Relaxed structures from a DFT study of gaseous C2F5I; name: pentafluoroiodoethane

They can include metastable forms and fragments. An ion may have rearranged or come apart. Learned potentials proposed many of the starting structures.

The neutral form of the molecule with SMILES FC(F)(F)C(F)(F)I (2 C, 5 F and 1 I atoms, singlet), relaxed in ωB97X-D3(BJ):
8
pbc="F F F"
F -1.111 0.794 -1.107
C -0.801 0.133 0.007
F -1.078 0.9 1.06
F -1.551 -0.969 0.072
C 0.699 -0.265 0.004
F 0.954 -0.944 1.132
F 0.913 -1.082 -1.039
I 1.974 1.433 -0.128

The cation of the molecule with SMILES FC(F)(F)C(F)(F)I (2 C, 5 F and 1 I atoms, charge +1, doublet), relaxed in ωB97X-D3(BJ):
8
pbc="F F F"
F -1.227 0.503 -1.062
C -0.827 -0.155 0.029
F -1.265 0.462 1.11
F -1.243 -1.401 -0.006
C 0.737 -0.154 0.029
F 1.275 -0.476 1.17
F 1.247 -0.823 -0.961
I 1.303 2.044 -0.309

The anion of the molecule with SMILES FC(F)(F)C(F)(F)I (2 C, 5 F and 1 I atoms, charge -1, doublet), relaxed in ωB97X-D3(BJ):
8
pbc="F F F"
F 1.655 0.74 0.727
C 0.828 -0.038 -0.035
F 1.151 0.21 -1.311
F 1.145 -1.308 0.244
C -0.644 0.233 0.224
F -0.898 1.539 -0.04
F -0.9 0.016 1.539
I -2.338 -1.392 -1.347

The neutral form of the molecule with SMILES F[C](I)C(F)(F)F (2 C, 4 F and 1 I atoms, doublet), relaxed in ωB97X-D3(BJ):
7
pbc="F F F"
F 1.777 -0.526 0.062
C 0.719 0.089 -0.453
I 1.009 1.973 -1.182
C -0.57 -0.29 0.229
F -0.63 0.173 1.493
F -1.617 0.203 -0.437
F -0.687 -1.623 0.288

The cation of the molecule with SMILES F[C](I)C(F)(F)F (2 C, 4 F and 1 I atoms, charge +1, singlet), relaxed in ωB97X-D3(BJ):
7
pbc="F F F"
F 1.76 -0.324 0.269
C 0.76 0.254 -0.242
I 0.972 1.693 -1.557
C -0.611 -0.292 0.276
F -0.626 -0.125 1.585
F -1.597 0.367 -0.293
F -0.659 -1.573 -0.039

The anion of the molecule with SMILES F[C](I)C(F)(F)F (2 C, 4 F and 1 I atoms, charge -1, singlet), relaxed in ωB97X-D3(BJ):
7
pbc="F F F"
F 1.722 -0.643 -0.017
C 0.593 -0.266 -0.779
I 0.973 1.873 -1.282
C -0.516 -0.216 0.253
F -0.317 0.479 1.418
F -1.669 0.262 -0.266
F -0.786 -1.488 0.674

The neutral form of the molecule with SMILES F[C](F)C(F)(F)I (2 C, 4 F and 1 I atoms, doublet), relaxed in ωB97X-D3(BJ):
7
pbc="F F F"
F -0.998 -0.16 -1.574
C -0.93 -0.099 -0.261
F -1.417 -1.182 0.309
C 0.388 0.378 0.291
F 0.702 1.557 -0.264
F 0.284 0.534 1.619
I 1.972 -1.03 -0.12

The cation of the molecule with SMILES F[C](F)C(F)(F)I (2 C, 4 F and 1 I atoms, charge +1, singlet), relaxed in ωB97X-D3(BJ):
7
pbc="F F F"
F -1.331 -0.499 -1.145
C -0.66 -0.477 -0.08
F -0.984 -1.31 0.805
C 0.367 0.573 0.172
F 0.202 1.656 -0.549
F 0.557 0.829 1.444
I 1.849 -0.771 -0.648

The anion of the molecule with SMILES F[C](F)C(F)(F)I (2 C, 4 F and 1 I atoms, charge -1, singlet), relaxed in ωB97X-D3(BJ):
7
pbc="F F F"
F -0.955 -0.129 -1.572
C -0.78 -0.145 -0.264
F -1.409 -1.143 0.327
C -0.056 0.742 0.383
F 0.572 1.741 -0.207
F 0.118 0.727 1.691
I 2.51 -1.793 -0.358
